Relaxed surfaces of Mn2Bi3SbSeS7 (Cm)

Miller indices refer to the conventional cell with roughly a = 12.6 Å, b = 3.9 Å, c = 14.8 Å, beta = 115.5°. A slab's termination, or an adsorbate's site, needn't be the most stable one. Unless it was free, the lattice is the bulk crystal's, which may come from another functional.

A (001) slab (6 Bi, 4 Mn, 14 S, 2 Sb and 2 Se atoms), relaxed in r2SCAN+rVV10 with the first 10 atoms held:
28
Lattice="6.5903 0 0 2.3085 7.4523 0 0 0 25.8802" pbc="T T F"
Bi 1.42 3.641 11.38
Bi 2.574 7.368 11.38
S 2.594 1.237 11.759
S 3.749 4.963 11.759
S 6.206 2.163 13.741
S 7.36 5.889 13.741
Bi 3.937 0.823 14.411
Bi 5.092 4.55 14.411
S 2.699 3.25 15.505
S 3.853 6.976 15.505
S 4.385 0.687 7.187
S 5.539 4.413 7.187
Sb 6.506 2.07 7.742
Sb 7.66 5.796 7.742
S 2.377 3.351 8.959
S 3.531 7.077 8.959
Mn 3.351 1.005 9.408
Mn 4.505 4.731 9.408
S 5.664 2.327 10.04
S 6.818 6.053 10.04
Mn 7.037 1.907 16.114
Mn 8.191 5.633 16.114
S 5.009 0.493 16.788
S 6.163 4.219 16.788
Bi 3.631 2.962 17.93
Bi 4.785 6.689 17.93
Se 1.337 1.63 18.628
Se 2.491 5.356 18.628

A (010) slab (36 Bi, 24 Mn, 84 S, 12 Sb and 12 Se atoms), relaxed in r2SCAN+rVV10 with the first 56 atoms held:
168
Lattice="14.9475 0 0 4.1522 22.7491 0 0 0 24.2204" pbc="T T F"
Mn 14.871 0.038 11.135
S 10.017 0.123 11.132
Se 1.826 1.958 11.136
Bi 11.81 2.529 11.134
S 5.123 3.854 11.137
Bi 7.761 3.991 11.131
S 13.461 4.601 11.135
S 10.915 6.968 11.134
Sb 2.116 7.374 11.139
S 4.612 7.438 11.133
Bi 12.669 9.018 11.136
S 7.747 9.529 11.134
Mn 2.167 11.285 11.135
S 14.646 11.303 11.138
Mn 9.473 11.413 11.135
S 4.619 11.498 11.132
Se 11.376 13.332 11.136
Bi 6.412 13.904 11.134
S 14.673 15.229 11.137
Bi 17.311 15.366 11.131
S 8.063 15.976 11.135
S 5.517 18.343 11.134
Sb 11.665 18.749 11.139
S 14.161 18.812 11.133
Bi 7.271 20.393 11.136
S 17.297 20.904 11.134
S 9.248 22.677 11.138
Mn 11.717 22.66 11.135
S 13.614 1.281 13.085
Sb 4.815 1.687 13.09
S 7.311 1.75 13.083
Bi 15.368 3.331 13.086
S 10.446 3.842 13.085
S 2.398 5.616 13.088
Mn 4.867 5.598 13.085
Mn 12.172 5.726 13.086
S 7.319 5.81 13.082
Se 14.075 7.645 13.086
Bi 9.112 8.217 13.084
S 2.424 9.541 13.088
Bi 5.063 9.678 13.081
S 10.762 10.289 13.086
S 8.217 12.656 13.085
Sb 14.365 13.062 13.09
S 16.861 13.125 13.083
Bi 9.97 14.706 13.086
S 5.049 15.217 13.085
S 11.947 16.99 13.088
Mn 14.416 16.973 13.085
Mn 6.774 17.1 13.086
S 16.868 17.185 13.082
Se 8.678 19.02 13.086
Bi 3.714 19.591 13.084
S 11.974 20.916 13.088
Bi 14.613 21.053 13.081
S 5.365 21.663 13.086
S 14.807 11.352 6.941
S 9.41 22.726 6.941
S 9.801 0.153 6.959
Se 1.693 1.792 7.023
S 4.403 11.527 6.959
Se 11.243 13.167 7.023
S 7.854 9.71 7.188
S 17.404 21.084 7.188
Bi 11.999 2.546 7.285
S 4.926 3.809 7.276
S 13.534 4.555 7.272
S 10.857 6.97 7.293
S 4.819 7.49 7.319
Bi 12.421 8.991 7.276
Bi 6.601 13.92 7.285
S 14.476 15.183 7.276
S 8.136 15.93 7.272
S 5.459 18.345 7.293
S 14.369 18.865 7.319
Bi 7.023 20.365 7.276
Bi 7.456 3.702 7.387
Bi 17.005 15.076 7.387
Sb 2.422 7.595 7.451
Sb 11.972 18.97 7.451
Mn 14.885 0.048 7.56
Mn 2.143 11.34 7.639
Mn 9.487 11.423 7.56
Mn 11.693 22.714 7.639
Sb 4.484 1.591 8.591
Sb 14.034 12.966 8.591
Bi 5.338 9.87 8.672
Bi 14.888 21.245 8.672
Bi 15.448 3.328 8.945
Bi 10.05 14.702 8.945
S 10.49 3.715 8.985
S 7.395 5.693 9.028
Se 14.035 7.763 9.01
Bi 9.052 8.168 8.986
S 5.092 15.09 8.985
S 16.945 17.068 9.028
Se 8.637 19.138 9.01
Bi 3.654 19.543 8.986
S 2.356 5.698 9.078
Mn 12.193 5.72 9.094
S 2.515 9.463 9.14
S 10.88 10.19 9.122
Mn 6.796 17.095 9.094
S 11.906 17.072 9.078
S 12.065 20.837 9.14
S 5.482 21.565 9.122
S 13.56 1.335 9.152
S 7.138 1.825 9.179
Mn 4.88 5.62 9.241
S 8.163 12.709 9.152
S 16.688 13.199 9.179
Mn 14.429 16.994 9.241
S 4.443 7.511 15.037
Mn 2.183 11.316 14.978
S 13.993 18.886 15.037
Mn 11.733 22.69 14.978
Mn 14.891 0.037 15.126
S 5.219 3.774 15.085
S 13.58 4.506 15.1
S 10.863 7.024 15.068
Mn 9.494 11.412 15.126
S 14.769 15.148 15.085
S 8.183 15.88 15.1
S 5.465 18.399 15.068
S 5.055 0.013 15.151
S 10.096 0.009 15.183
Se 1.788 2.079 15.213
Bi 11.753 2.483 15.232
S 7.793 9.406 15.234
S 4.698 11.383 15.183
S 14.605 11.387 15.151
Se 11.338 13.453 15.213
Bi 6.355 13.858 15.232
S 17.343 20.78 15.234
Bi 12.749 9.017 15.277
Bi 7.352 20.391 15.277
Bi 8.04 4.185 15.545
Bi 17.589 15.559 15.545
Sb 1.79 7.282 15.632
Sb 11.34 18.656 15.632
Mn 4.84 5.656 16.581
Mn 14.39 17.03 16.581
Mn 12.184 5.74 16.661
Mn 6.786 17.115 16.661
Sb 5.13 1.91 16.777
Bi 4.767 9.392 16.825
Sb 14.68 13.285 16.777
Bi 14.317 20.767 16.825
S 13.555 1.284 16.928
S 7.527 1.804 16.9
Bi 15.12 3.304 16.947
Bi 9.3 8.233 16.934
S 2.238 9.499 16.943
S 10.835 10.244 16.948
S 8.157 12.659 16.928
S 17.077 13.178 16.9
Bi 9.722 14.678 16.947
Bi 3.903 19.608 16.934
S 11.787 20.873 16.943
S 5.437 21.618 16.948
S 10.555 4.023 17.031
S 5.157 15.398 17.031
Se 13.941 7.481 17.2
Se 8.544 18.856 17.2
S 2.56 5.666 17.283
S 7.103 5.84 17.258
S 12.11 17.041 17.283
S 16.653 17.214 17.258

A (001) slab (6 Bi, 4 Mn, 14 S, 2 Sb and 2 Se atoms), relaxed in r2SCAN+rVV10 with the first 8 atoms held:
28
Lattice="6.5903 0 0 2.3085 7.4523 0 0 0 25.9822" pbc="T T F"
Bi 3.75 2.926 11.457
Bi 4.905 6.652 11.457
Se 1.412 1.609 12.139
Se 2.566 5.335 12.139
S 4.913 2.568 14.223
S 6.067 6.295 14.223
Sb 5.969 0.201 14.723
Sb 7.124 3.927 14.723
S 6.292 2.136 7.237
S 7.446 5.862 7.237
Bi 4.091 0.775 7.821
Bi 5.245 4.501 7.821
S 2.745 3.236 9.04
S 3.899 6.962 9.04
Mn 0.632 1.849 9.549
Mn 1.787 5.575 9.549
S 5.026 0.489 10.194
S 6.18 4.215 10.194
S 1.769 1.5 15.922
S 2.923 5.226 15.922
Mn 3.991 2.849 16.523
Mn 5.145 6.575 16.523
S 5.035 0.484 17.022
S 6.189 4.21 17.022
Bi 0.92 1.758 18.311
Bi 2.074 5.484 18.311
S 3.141 3.111 18.858
S 4.295 6.837 18.858

A (31-1) slab (12 Bi, 8 Mn, 28 S, 4 Sb and 4 Se atoms), relaxed in r2SCAN+rVV10 with the first 28 atoms held:
56
Lattice="8.5947 0 0 1.4126 13.5718 0 0 0 24.7538" pbc="T T F"
S 8.375 9.342 10.073
Bi 2.45 8.982 10.289
S 5.12 7.639 10.608
S 4.723 11.388 10.607
Bi 7.347 12.076 10.762
S 1.473 13.179 10.787
Mn 7.747 7.106 10.887
Mn 2.607 0.236 11.024
S 1.716 6.621 11.22
S 5.083 0.951 11.315
Bi 7.851 2.132 11.288
Se 1.935 2.828 11.393
Sb 4.382 5.438 11.526
S 6.962 4.967 11.838
S 2.436 9.627 12.916
Bi 5.106 9.267 13.132
S 7.378 11.672 13.45
S 7.776 7.924 13.451
Bi 1.408 12.361 13.605
S 4.129 13.464 13.63
Mn 1.808 7.391 13.729
Mn 5.262 0.521 13.867
Bi 1.912 2.417 14.131
S 4.372 6.906 14.063
S 7.739 1.236 14.158
Se 4.59 3.113 14.236
Sb 7.038 5.723 14.369
S 1.023 5.252 14.681
S 5.685 8.935 7.156
Bi 8.182 8.67 7.545
S 2.536 7.337 7.83
S 2.077 11.035 7.892
Bi 4.546 11.638 7.969
S 7.523 12.835 7.984
Mn 5.075 6.906 8.259
Mn 1.423 13.369 8.364
S 2.447 0.566 8.474
Se 7.838 2.419 8.532
S 7.684 6.314 8.455
Bi 5.188 1.585 8.591
Sb 1.731 5.338 8.916
S 4.326 4.661 9.086
S 5.113 9.93 15.691
Bi 7.823 9.329 15.815
S 1.835 8.217 16.223
S 1.419 12.05 16.236
Bi 4.073 12.844 16.347
S 5.325 0.226 16.394
Mn 4.487 7.631 16.404
Mn 7.868 0.901 16.57
S 6.942 7.162 16.809
S 1.727 1.556 16.925
Bi 4.764 2.787 16.966
Sb 1.347 5.97 17.114
Se 7.315 3.329 17.197
S 3.716 5.613 17.461

A (20-3) slab (18 Bi, 12 Mn, 42 S, 6 Sb and 6 Se atoms), relaxed in r2SCAN+rVV10 with the first 30 atoms held:
84
Lattice="7.8016 0 0 -1.947 18.5401 0 0 0 28.2156" pbc="T T F"
Mn 0.004 14.141 11.815
Mn 3.904 14.141 11.815
S 0.004 3.693 12.457
S 3.905 3.693 12.457
S 1.953 12.564 12.613
S 5.853 12.564 12.613
Bi 0.002 10.464 13.247
Bi 3.902 10.464 13.247
S 1.954 0.558 13.298
S 5.855 0.558 13.298
Bi -0.002 6.162 13.397
Bi 3.898 6.162 13.397
Mn 1.951 2.914 14.038
Mn 5.852 2.914 14.038
S 1.952 8.763 14.078
S 5.853 8.763 14.078
Se 0.004 15.364 14.226
Se 3.905 15.364 14.226
Sb 1.959 18.291 14.885
Sb 5.86 18.291 14.885
S 1.949 5.182 14.992
S 5.85 5.182 14.992
Bi 1.955 13.604 15.102
Bi 5.856 13.604 15.102
S -0.001 2.107 15.711
S 3.9 2.107 15.711
S 0.004 11.4 15.726
S 3.904 11.4 15.726
Mn 1.954 9.828 16.4
Mn 5.854 9.828 16.4
Mn 5.849 18.195 7.777
S 1.941 8.066 7.852
S 5.841 8.054 7.855
S -0.059 16.864 7.994
S 3.955 16.865 7.997
S 0.005 4.795 8.642
S 3.906 4.794 8.635
Bi 5.851 14.841 8.624
Bi 1.949 14.659 8.671
Bi 1.953 10.276 9.042
Bi 5.853 10.258 9.031
Mn -0.003 7.142 9.185
Mn 3.879 7.142 9.188
S 0.035 13.044 9.474
S 3.859 13.043 9.476
Se 3.897 1.206 9.704
Se -0.003 1.254 9.669
Sb 1.966 4.142 10.244
Sb 5.847 4.145 10.245
S -0.003 9.351 10.526
S 3.905 9.353 10.525
Bi 0.06 18.028 10.53
Bi 3.837 18.026 10.53
S 5.853 15.635 11.042
S 1.952 15.691 11.018
S 1.958 6.45 11.139
S 5.851 6.45 11.142
S 0.008 17.895 17.034
S 3.9 17.896 17.034
S 0.004 8.324 17.259
S 3.904 8.29 17.29
Bi 2.03 6.07 17.832
Bi 5.785 6.07 17.833
S 1.955 14.876 17.799
S 5.86 14.88 17.796
Bi 1.961 1.78 18.027
Bi 5.838 1.782 18.027
S 3.906 4.406 18.515
S 0.004 4.396 18.624
Se 1.964 11.082 18.826
Se 5.85 11.082 18.826
Mn 1.966 17.273 18.822
Mn 5.861 17.276 18.825
Sb 0.005 14.233 19.332
Sb 3.907 14.225 19.328
S -0.002 0.988 19.667
S 3.899 0.987 19.673
Bi 0.005 9.212 19.677
Bi 3.906 9.375 19.656
S 0.011 16.394 20.281
S 3.912 16.389 20.279
S 1.924 7.102 20.353
S 5.889 7.103 20.355
Mn 0.006 5.801 20.521
